Relaxed surfaces of Cu2MgGeTe4 (I-42m)

Miller indices refer to the conventional cell with roughly a = 6.2 Å, c = 12.1 Å. A slab's termination, or an adsorbate's site, needn't be the most stable one. Unless it was free, the lattice is the bulk crystal's, which may come from another functional.

A (001) slab (6 Cu, 3 Ge, 3 Mg and 12 Te atoms), relaxed in r2SCAN+rVV10:
24
Lattice="6.1416 0 0 0 6.1416 0 0 0 32.1506" pbc="T T F"
Cu 0 3.071 8.409
Te 1.81 1.486 8.469
Te 4.332 4.656 8.469
Mg 0 0 10.055
Ge 3.071 3.071 10.149
Te 4.559 1.613 11.754
Te 1.583 4.529 11.754
Cu 3.071 0 13.073
Cu 0 3.071 13.124
Te 1.468 1.456 14.454
Te 4.673 4.685 14.454
Ge 0 0 16.075
Mg 3.071 3.071 16.075
Te 4.673 1.456 17.697
Te 1.468 4.685 17.697
Cu 0 3.071 19.027
Cu 3.071 0 19.077
Te 1.583 1.613 20.397
Te 4.559 4.529 20.397
Ge 3.071 3.071 22.001
Mg 0 0 22.096
Te 4.332 1.486 23.682
Cu 0 3.071 23.742
Te 1.81 4.656 23.682

A (001) slab (6 Cu, 3 Ge, 3 Mg and 12 Te atoms), relaxed in r2SCAN+rVV10 with the first 12 atoms held:
24
Lattice="6.1416 0 0 0 6.1416 0 0 0 30.8001" pbc="T T F"
Te 4.68 1.461 11.753
Te 1.461 4.68 11.753
Cu 3.071 0 13.104
Cu 0 3.071 13.104
Te 1.609 1.609 14.454
Te 4.532 4.532 14.454
Mg 0 0 16.075
Ge 3.071 3.071 16.075
Te 4.532 1.609 17.697
Te 1.609 4.532 17.697
Cu 3.071 0 19.047
Cu 0 3.071 19.047
Cu 3.071 0 7.432
Cu 0 3.071 7.432
Te 1.604 1.604 8.352
Te 4.538 4.538 8.352
Ge 0 0 10.031
Mg 3.071 3.071 10.221
Te 1.458 1.458 20.38
Te 4.683 4.683 20.38
Ge 0 0 22.053
Mg 3.071 3.071 22.083
Te 4.713 1.429 23.628
Te 1.429 4.713 23.628

A (112) slab (6 Cu, 3 Ge, 3 Mg and 12 Te atoms), relaxed in r2SCAN+rVV10 with the first 8 atoms held:
24
Lattice="7.361 0 0 0 8.6855 0 0 0 22.2894" pbc="T T F"
Mg 2.237 0 10.666
Cu 5.917 2.171 10.666
Ge 2.237 4.343 10.666
Cu 5.917 6.514 10.666
Te 7.07 4.343 11.379
Te 6.946 0 11.548
Te 3.546 2.276 11.623
Te 3.546 6.409 11.623
Ge 5.098 0 6.678
Te 2.665 0 7.868
Cu 1.372 2.111 7.869
Cu 1.372 6.575 7.869
Te 6.271 1.991 8.083
Te 2.502 4.343 8.053
Te 6.271 6.694 8.083
Mg 5.167 4.343 8.935
Ge 6.992 0 14.192
Cu 3.328 2.16 14.198
Cu 3.328 6.525 14.198
Mg 6.935 4.343 14.272
Te 4.483 0 14.974
Te 4.292 4.343 15.077
Te 0.932 2.043 15.168
Te 0.932 6.642 15.168

A (110) slab (6 Cu, 3 Ge, 3 Mg and 12 Te atoms), relaxed in r2SCAN+rVV10 with the first 8 atoms held:
24
Lattice="7.361 0 0 -2.2369 7.0129 0 0 0 25.2816" pbc="T T F"
Mg 0 0 11.503
Te 2.652 0.881 11.503
Ge 2.562 3.506 11.503
Te 5.09 4.219 11.503
Te 1.253 4.463 13.569
Cu 3.681 0 13.674
Cu -1.118 3.506 13.674
Te 6.052 0.956 13.779
Ge -2.218 6.999 6.939
Te 2.628 0.533 7.047
Te 5.415 4.347 7.047
Mg 3.106 3.109 7.813
Te 6.14 0.892 9.177
Cu 3.727 0.04 9.311
Cu 6.219 3.451 9.311
Te 1.261 4.457 9.424
Te 2.495 0.83 15.783
Te 5.091 4.384 15.783
Ge 7.351 0.007 15.876
Mg 2.341 3.668 16.089
Cu -0.73 3.306 17.437
Cu 1.753 6.704 17.437
Te 6.131 0.899 17.963
Te 1.196 4.505 18.408

A (101) slab (12 Cu, 6 Ge, 6 Mg and 24 Te atoms), relaxed in r2SCAN+rVV10 with the first 22 atoms held:
48
Lattice="7.361 0 0 -2.2369 11.1633 0 0 0 30.689" pbc="T T F"
Te 1.309 4.386 11.931
Te 3.871 9.967 11.931
Mg 4.799 1.176 12.616
Mg 0 6.758 12.616
Te 2.147 0.622 13.302
Te 4.709 6.204 13.302
Cu 1.118 2.865 13.98
Cu 3.681 8.447 13.98
Te 6.108 2.346 14.79
Te 1.309 7.928 14.79
Ge 4.799 4.555 15.345
Ge 0 10.136 15.345
Te 2.271 4.107 15.899
Te 4.833 9.689 15.899
Cu 5.917 0.663 16.709
Cu 1.118 6.244 16.709
Te 6.108 5.562 17.387
Te 1.309 11.143 17.387
Mg 2.237 2.352 18.073
Mg 4.799 7.934 18.073
Te 6.946 1.798 18.758
Te 2.147 7.38 18.758
Te 0.003 5.071 7.772
Te 2.402 10.284 7.766
Cu 3.88 1.172 9.029
Te 1.383 1.324 9.098
Te 3.681 6.582 9.107
Cu -1.215 6.802 9.108
Mg 6.305 0.326 9.507
Ge 0.136 3.567 9.752
Ge 2.462 8.725 9.884
Te 4.944 2.931 10.456
Te -0.093 8.543 10.498
Cu -1.116 10.828 11.128
Cu 3.642 5.156 11.198
Cu 6.06 4.092 19.5
Cu 1.267 9.702 19.547
Te 3.616 3.539 20.124
Te -1.274 9.149 20.236
Ge 2.153 5.589 20.817
Ge 7.004 0.328 20.92
Mg 3.336 8.581 21.197
Cu 5.604 7.05 21.549
Cu 2.75 1.751 21.592
Te -0.247 5.072 21.583
Te 2.229 11.015 21.568
Te 3.481 6.492 22.877
Te 0.784 1.208 22.966
